Relaxed structures from a DFT study of the hcp Ru(0001) / about 10 Å of melt-quenched W2N / hcp Ru(0001) junction

They can include metastable forms and reference structures, such as a clean host or a free molecule. Learned potentials proposed many of the starting structures, and made any amorphous part.

One of the parted halves (N13Ru60W30), relaxed in r2SCAN with the first 24 atoms held:
103
Lattice="9.3681 0 0 -4.6841 8.113 0 0 0 43" pbc="T T F"
Ru 3.123 0 6.5
Ru 7.807 0 6.5
Ru 0.781 1.352 6.5
Ru 5.465 1.352 6.5
Ru -1.561 2.704 6.5
Ru 3.123 2.704 6.5
Ru 0.781 4.057 6.5
Ru 5.465 4.057 6.5
Ru -1.561 5.409 6.5
Ru 3.123 5.409 6.5
Ru -3.903 6.761 6.5
Ru 0.781 6.761 6.5
Ru 0 0 8.631
Ru 4.684 0 8.631
Ru 2.342 1.352 8.631
Ru 7.026 1.352 8.631
Ru 0 2.704 8.631
Ru 4.684 2.704 8.631
Ru -2.342 4.057 8.631
Ru 2.342 4.057 8.631
Ru 0 5.409 8.631
Ru 4.684 5.409 8.631
Ru -2.342 6.761 8.631
Ru 2.342 6.761 8.631
Ru 3.137 0.001 10.741
Ru 0.76 1.344 10.748
Ru 3.122 2.721 10.75
Ru 7.811 2.694 10.747
Ru 0.781 4.057 10.743
Ru 5.456 4.066 10.746
Ru 5.473 1.346 10.75
Ru -1.546 5.408 10.757
Ru 3.119 5.424 10.76
Ru 0.787 6.756 10.751
Ru 5.449 6.755 10.751
Ru 3.117 8.104 10.774
Ru 2.333 1.376 12.813
Ru 4.723 2.67 12.849
Ru 7.016 4.054 12.811
Ru -2.354 6.76 12.837
Ru 4.742 0.014 12.865
Ru 6.984 1.331 12.902
Ru 0.011 2.718 12.916
Ru 2.317 4.091 12.868
Ru 0.034 5.388 12.921
Ru 4.651 5.398 12.93
Ru 4.672 8.083 12.907
Ru 2.331 6.743 13
Ru 3.162 0.089 14.833
Ru 3.16 2.711 14.914
Ru 7.721 2.734 14.942
Ru 0.821 1.281 14.993
Ru 5.466 4.005 14.971
Ru -1.557 5.377 14.957
Ru -3.868 6.701 15.007
Ru 7.768 0.108 15.103
Ru 0.695 6.8 15.119
Ru 0.764 4.021 15.156
Ru 3.181 5.439 15.278
Ru 5.304 1.338 15.764
N 2.44 3.89 16.43
W -0.309 2.32 17.044
W -1.97 7.076 16.967
W 2.508 1.481 17.1
N 7.865 0.664 17.192
W 6.88 4.222 17.186
N 3.51 6.069 17.24
W 1.854 7.183 17.347
W 4.793 7.616 17.273
W 4.308 3.466 17.368
W -0.135 5.368 17.357
W 6.597 1.811 18.271
W 1.612 3.78 18.407
N 5.5 4.845 18.618
W 4.42 0.05 18.817
N 4.909 2.221 19.165
W 3.638 5.52 19.235
W 1.507 0.453 19.357
W -2.117 5.873 19.374
W -0.889 3.384 19.542
N 4.443 7.489 19.482
N 0.983 2.361 19.976
W 3.176 2.491 20.033
W 0.691 5.899 19.978
N 7.537 1.67 20.19
W 5.479 3.907 20.464
W 2.692 7.778 20.527
N 0.634 7.883 20.814
W 5.36 6.678 21.285
W -1.401 7.991 21.312
W -1.348 4.988 21.698
W 0.906 3.053 21.808
W 2.764 5.119 21.829
N 0.721 5.073 21.989
W 7.433 2.248 22.118
W 3.6 2.499 22.508
W 5.621 0.532 22.617
N -0.079 1.658 22.773
W 1.395 0.368 22.994
W 5.57 4.564 22.956
W 3.435 7.313 22.954
N 5.621 2.466 23.192
N 5.385 6.611 23.44

One of the parted halves (N7Ru60W10), relaxed in r2SCAN with the first 24 atoms held:
77
Lattice="9.3681 0 0 -4.6841 8.113 0 0 0 43" pbc="T T F"
Ru 1.822 0.025 33.837
Ru 6.506 0.025 33.837
Ru -0.52 1.377 33.837
Ru 4.164 1.377 33.837
Ru 1.822 2.729 33.837
Ru 6.506 2.729 33.837
Ru -0.52 4.081 33.837
Ru 4.164 4.081 33.837
Ru -2.862 5.433 33.837
Ru 1.822 5.433 33.837
Ru -0.52 6.786 33.837
Ru 4.164 6.786 33.837
Ru 0.261 0.025 35.968
Ru 4.945 0.025 35.968
Ru 2.603 1.377 35.968
Ru 7.287 1.377 35.968
Ru 0.261 2.729 35.968
Ru 4.945 2.729 35.968
Ru -2.081 4.081 35.968
Ru 2.603 4.081 35.968
Ru 0.261 5.433 35.968
Ru 4.945 5.433 35.968
Ru -2.081 6.786 35.968
Ru 2.603 6.786 35.968
W -0.631 6.01 23.781
N 1.241 6.724 23.843
N -1.635 4.347 23.958
N 2.665 3.822 24.06
N 0.831 0.854 24.316
N -1.904 7.246 24.334
N 5.112 1.813 24.54
W 6.724 2.93 24.974
W 1.871 5.294 25.027
W 6.179 0.114 25.11
W 1.693 2.427 25.132
N 4.818 5.498 25.123
W -3.7 7.178 25.249
W 3.672 0.634 25.296
W 4.243 3.656 25.261
W 8.613 1.183 25.432
W -0.329 4.127 25.512
Ru 4.961 5.446 27.321
Ru 2.561 6.814 27.259
Ru -2.114 4.074 27.442
Ru 2.584 4.077 27.352
Ru -2.131 6.832 27.444
Ru 0.224 8.109 27.449
Ru 2.567 1.368 27.472
Ru 7.191 1.405 27.496
Ru 0.261 2.653 27.5
Ru 4.98 2.727 27.485
Ru 0.269 5.513 27.519
Ru -4.418 8.11 27.531
Ru -2.88 5.446 29.537
Ru 1.845 5.443 29.537
Ru 4.138 6.755 29.544
Ru 1.831 0.028 29.589
Ru 6.514 0.007 29.585
Ru -0.547 1.382 29.643
Ru 4.165 1.38 29.596
Ru 1.822 2.753 29.603
Ru 6.517 2.754 29.624
Ru -0.525 4.097 29.576
Ru 4.154 4.085 29.554
Ru -0.53 6.792 29.618
Ru 0.253 0.011 31.703
Ru 4.945 0.024 31.711
Ru 2.6 1.384 31.71
Ru 7.274 1.377 31.721
Ru 0.261 2.735 31.716
Ru 4.942 2.737 31.709
Ru -2.085 4.096 31.721
Ru 2.602 4.089 31.706
Ru 0.27 5.433 31.712
Ru 4.94 5.435 31.698
Ru -2.088 6.779 31.711
Ru 2.604 6.784 31.712

One of the parted halves (N7Ru60W10, net moment 0.6 μB), relaxed in r2SCAN with the first 24 atoms held:
77
Lattice="9.3681 0 0 -4.6841 8.113 0 0 0 43" pbc="T T F"
Ru 1.822 0.025 33.837
Ru 6.506 0.025 33.837
Ru -0.52 1.377 33.837
Ru 4.164 1.377 33.837
Ru 1.822 2.729 33.837
Ru 6.506 2.729 33.837
Ru -0.52 4.081 33.837
Ru 4.164 4.081 33.837
Ru -2.862 5.433 33.837
Ru 1.822 5.433 33.837
Ru -0.52 6.786 33.837
Ru 4.164 6.786 33.837
Ru 0.261 0.025 35.968
Ru 4.945 0.025 35.968
Ru 2.603 1.377 35.968
Ru 7.287 1.377 35.968
Ru 0.261 2.729 35.968
Ru 4.945 2.729 35.968
Ru -2.081 4.081 35.968
Ru 2.603 4.081 35.968
Ru 0.261 5.433 35.968
Ru 4.945 5.433 35.968
Ru -2.081 6.786 35.968
Ru 2.603 6.786 35.968
W -0.62 6.047 23.792
N 1.259 6.724 23.852
N -1.639 4.375 23.989
N 2.652 3.819 24.063
N 0.808 0.857 24.31
N -1.925 7.264 24.326
N 5.105 1.821 24.54
W 6.718 2.946 24.972
W 1.875 5.297 25.041
W 6.171 0.126 25.109
W 1.689 2.42 25.128
N 4.803 5.5 25.124
W -3.715 7.183 25.246
W 3.667 0.635 25.294
W 4.236 3.656 25.261
W 8.602 1.196 25.431
W -0.329 4.12 25.511
Ru 4.96 5.446 27.321
Ru 2.561 6.813 27.262
Ru -2.111 4.074 27.446
Ru 2.583 4.074 27.357
Ru -2.132 6.831 27.439
Ru 0.265 -0.001 27.529
Ru 2.566 1.368 27.473
Ru 7.188 1.404 27.499
Ru 0.261 2.651 27.502
Ru 4.979 2.729 27.485
Ru 0.268 5.512 27.513
Ru 0.223 8.11 27.451
Ru -2.881 5.446 29.537
Ru 1.843 5.443 29.536
Ru 4.138 6.755 29.543
Ru 1.83 0.027 29.587
Ru 6.513 0.007 29.586
Ru -0.548 1.382 29.644
Ru 4.166 1.38 29.595
Ru 1.821 2.752 29.605
Ru 6.516 2.754 29.625
Ru -0.524 4.097 29.578
Ru 4.154 4.085 29.553
Ru -0.53 6.792 29.615
Ru 0.254 0.011 31.704
Ru 4.944 0.023 31.711
Ru 2.601 1.384 31.709
Ru 7.273 1.377 31.722
Ru 0.261 2.735 31.717
Ru 4.941 2.737 31.708
Ru -2.086 4.096 31.721
Ru 2.602 4.089 31.706
Ru 0.27 5.434 31.712
Ru 4.94 5.435 31.697
Ru -2.087 6.778 31.709
Ru 2.604 6.784 31.711

One of the parted halves (N14Ru60W32), relaxed in r2SCAN with the first 24 atoms held:
106
Lattice="9.3681 0 0 -4.6841 8.113 0 0 0 43" pbc="T T F"
Ru 3.123 0 6.5
Ru 7.807 0 6.5
Ru 0.781 1.352 6.5
Ru 5.465 1.352 6.5
Ru -1.561 2.704 6.5
Ru 3.123 2.704 6.5
Ru 0.781 4.057 6.5
Ru 5.465 4.057 6.5
Ru -1.561 5.409 6.5
Ru 3.123 5.409 6.5
Ru -3.903 6.761 6.5
Ru 0.781 6.761 6.5
Ru 0 0 8.631
Ru 4.684 0 8.631
Ru 2.342 1.352 8.631
Ru 7.026 1.352 8.631
Ru 0 2.704 8.631
Ru 4.684 2.704 8.631
Ru -2.342 4.057 8.631
Ru 2.342 4.057 8.631
Ru 0 5.409 8.631
Ru 4.684 5.409 8.631
Ru -2.342 6.761 8.631
Ru 2.342 6.761 8.631
Ru 0.774 1.348 10.75
Ru 3.122 2.71 10.739
Ru -1.56 5.407 10.747
Ru 3.12 0 10.756
Ru 7.799 0.001 10.771
Ru 5.463 1.363 10.754
Ru 7.802 2.705 10.758
Ru 0.783 4.057 10.769
Ru 5.459 4.062 10.771
Ru 3.117 5.412 10.768
Ru 0.783 6.755 10.758
Ru 5.45 6.766 10.754
Ru 4.677 0.003 12.844
Ru 2.357 1.362 12.843
Ru -2.349 6.77 12.833
Ru 7.013 1.349 12.877
Ru 0.005 2.704 12.857
Ru 4.665 2.719 12.89
Ru 2.343 4.047 12.894
Ru -2.347 4.068 12.873
Ru 0.005 5.383 12.89
Ru 4.677 5.424 12.889
Ru 2.347 6.782 12.898
Ru 4.652 8.107 12.918
Ru 0.791 1.361 14.925
Ru -1.563 5.435 14.943
Ru 0.776 6.739 14.949
Ru 5.434 1.396 14.985
Ru 3.12 2.722 15.019
Ru -1.541 2.765 15.001
Ru 3.053 5.419 15.031
Ru -3.927 6.809 14.985
Ru -1.567 8.095 15.037
Ru 5.489 4.068 15.14
Ru 0.795 4.072 15.248
Ru 7.745 0.027 15.398
N 5.415 5.109 16.926
W 0.193 8.105 17.136
W 2.29 1.161 17.214
W -0.332 1.56 17.189
W 6.399 2.366 17.164
W -0.944 4.282 17.211
W 3.845 3.709 17.325
W 1.557 5.718 17.289
W 4.125 6.617 17.261
W -2.366 6.588 17.43
N -0.466 6.18 17.951
W 7.052 0.162 18.624
N 3.229 2.366 18.719
W 1.372 3.304 18.677
W 5.998 4.614 18.859
N -2.379 8.104 18.926
N 4.978 0.189 19.145
W 0.434 0.001 19.307
N 1.358 5.229 19.297
W -1.271 2.676 19.502
W 5.148 2.08 19.668
W 3.309 5.588 19.703
W -0.664 5.299 19.894
N 2.284 7.285 20.428
W 2.455 1.44 20.505
N 4.832 4.29 20.478
W 0.275 7.683 21.105
W 1.211 3.814 21.261
N 1.092 0.046 21.394
W 7.336 0.906 21.399
W 6.676 3.661 21.532
W 5.669 6.144 21.483
N 0.616 5.733 21.692
W 3.845 3.672 22.151
W 2.659 6.201 22.163
W -1.047 5.647 22.741
W 2.513 0.31 22.822
W 5.301 1.304 23.002
W 9.182 0.22 23.065
N -0.4 7.555 23.223
N 3.421 2.125 23.375
W -1.272 2.759 23.385
W 1.44 2.824 23.468
W 4.686 5.798 23.641
N 7.176 1.007 23.662
N -0.069 4.233 23.848

One of the parted halves (N6Ru60W8), relaxed in r2SCAN with the first 24 atoms held:
74
Lattice="9.3681 0 0 -4.6841 8.113 0 0 0 43" pbc="T T F"
Ru 1.156 0.848 33.875
Ru 5.84 0.848 33.875
Ru -1.186 2.201 33.875
Ru 3.498 2.201 33.875
Ru 1.156 3.553 33.875
Ru 5.84 3.553 33.875
Ru -1.186 4.905 33.875
Ru 3.498 4.905 33.875
Ru -3.528 6.257 33.875
Ru 1.156 6.257 33.875
Ru -1.186 7.609 33.875
Ru 3.498 7.609 33.875
Ru -0.406 0.848 36.006
Ru 4.278 0.848 36.006
Ru 1.936 2.201 36.006
Ru 6.621 2.201 36.006
Ru -0.406 3.553 36.006
Ru 4.278 3.553 36.006
Ru -2.748 4.905 36.006
Ru 1.936 4.905 36.006
Ru -0.406 6.257 36.006
Ru 4.278 6.257 36.006
Ru -2.748 7.609 36.006
Ru 1.936 7.609 36.006
N 6.992 1.613 24.354
N 1.954 3.713 24.628
N 2.936 0.26 24.675
N -1.388 4.435 24.69
N 1.796 6.598 24.764
N 4.66 3.633 25.095
W 0.534 4.99 25.22
W 7.59 0.119 25.326
W 3.073 2.251 25.258
W 6.567 3.212 25.256
W 3.329 5.202 25.315
W -1.952 6.262 25.309
W 0.12 7.751 25.3
W 1.01 0.241 25.513
Ru 4.312 3.574 27.258
Ru 4.273 6.332 27.322
Ru 1.882 2.162 27.39
Ru -0.387 6.278 27.417
Ru -0.451 0.883 27.506
Ru 4.331 0.871 27.492
Ru 6.675 2.18 27.544
Ru -0.358 3.613 27.473
Ru 1.906 4.897 27.506
Ru -2.711 4.952 27.529
Ru -2.757 7.523 27.585
Ru 1.855 7.663 27.57
Ru 3.47 2.233 29.573
Ru 1.148 3.541 29.596
Ru 5.816 3.546 29.604
Ru -1.19 4.893 29.619
Ru 3.532 4.909 29.571
Ru -3.551 6.228 29.645
Ru 1.168 6.234 29.644
Ru 3.513 7.596 29.624
Ru 1.146 0.858 29.675
Ru 5.826 0.856 29.663
Ru -1.173 2.216 29.653
Ru -1.165 7.643 29.655
Ru -0.409 0.848 31.747
Ru 1.941 2.207 31.746
Ru 6.614 2.21 31.749
Ru 4.267 3.553 31.728
Ru -0.407 6.256 31.722
Ru 4.267 0.869 31.756
Ru -0.402 3.558 31.756
Ru -2.753 4.898 31.751
Ru 1.946 4.894 31.753
Ru 4.27 6.252 31.754
Ru -2.751 7.604 31.758
Ru 1.937 7.607 31.754
